Relaxed surfaces of FeNiCo2 (P4/mmm)

Miller indices refer to the conventional cell with roughly a = 3.5 Å, c = 3.5 Å. A slab's termination, or an adsorbate's site, needn't be the most stable one. Unless it was free, the lattice is the bulk crystal's, which may come from another functional.

A (111) slab (12 Co, 6 Fe and 6 Ni atoms, net moment 42.7 μB), relaxed in r2SCAN:
24
Lattice="4.9267 0 0 2.4634 4.3699 0 0 0 24.3134" pbc="T T F"
Ni 2.463 0.001 7.079
Co 1.243 2.173 7.138
Co 3.684 2.173 7.138
Fe 2.463 4.337 7.096
Co 1.228 0.795 9.092
Co 3.699 0.795 9.092
Ni 2.463 2.989 9.114
Fe 4.927 2.984 9.094
Fe 2.463 1.585 11.127
Ni 4.927 1.583 11.136
Co 3.7 3.772 11.146
Co 6.153 3.772 11.146
Ni 2.463 0.214 13.178
Fe 4.927 0.212 13.187
Co 3.7 2.395 13.167
Co 6.153 2.395 13.167
Co 1.235 1.002 15.222
Co 3.691 1.002 15.222
Ni 2.463 3.178 15.2
Fe 4.927 3.182 15.22
Fe 2.463 1.83 17.217
Ni 4.927 1.796 17.235
Co 3.684 3.993 17.175
Co 6.17 3.993 17.175

A (001) slab (6 Co, 3 Fe and 3 Ni atoms, net moment 21.9 μB), relaxed in r2SCAN with the first 4 atoms held:
12
Lattice="3.4837 0 0 0 3.4837 0 0 0 23.1637" pbc="T T F"
Fe 0 0 10.679
Ni 1.742 1.742 10.679
Co 1.742 0 12.484
Co 0 1.742 12.484
Ni 1.742 1.742 7.12
Fe 0 0 7.161
Co 1.742 0 8.875
Co 0 1.742 8.875
Fe 0 0 14.261
Ni 1.742 1.742 14.328
Co 1.742 0 16.057
Co 0 1.742 16.057

A (101) slab (10 Co, 5 Fe and 5 Ni atoms, net moment 36.1 μB), relaxed in r2SCAN with the first 8 atoms held:
20
Lattice="3.4837 0 0 0 5.0164 0 0 0 25.4199" pbc="T T F"
Ni 1.742 1.387 10.83
Co 1.742 3.896 10.83
Fe 0 0.178 12.083
Co 0 2.686 12.083
Co 1.742 1.476 13.337
Ni 1.742 3.985 13.337
Co 0 0.267 14.59
Fe 0 2.775 14.59
Co 0 2.405 7.181
Fe 0 4.987 7.213
Co 1.742 1.275 8.3
Ni 1.742 3.785 8.27
Co 0 0.066 9.587
Fe 0 2.575 9.578
Ni 1.742 1.564 15.837
Co 1.742 4.072 15.849
Fe 0 0.355 17.132
Co 0 2.849 17.157
Co 1.742 1.648 18.227
Ni 1.742 4.125 18.278
